Relaxed crystal structures

KCdSb (Pnma), relaxed in r2SCAN+rVV10:
{"group": "Pnma", "cell": {"a": 8.541, "b": 4.981, "c": 8.38}, "sites": [["K", "4c", -0.0015, 0.25, 0.6794], ["Cd", "4c", 0.1577, 0.25, 0.0834], ["Sb", "4c", 0.307, 0.25, 0.3987]]}

LiCdSb (Pnma), relaxed in r2SCAN+rVV10:
{"group": "Pnma", "cell": {"a": 7.496, "b": 4.551, "c": 8.423}, "sites": [["Li", "4c", 0.0221, 0.25, 0.6589], ["Cd", "4c", 0.1373, 0.25, 0.0636], ["Sb", "4c", 0.2449, 0.25, 0.386]]}
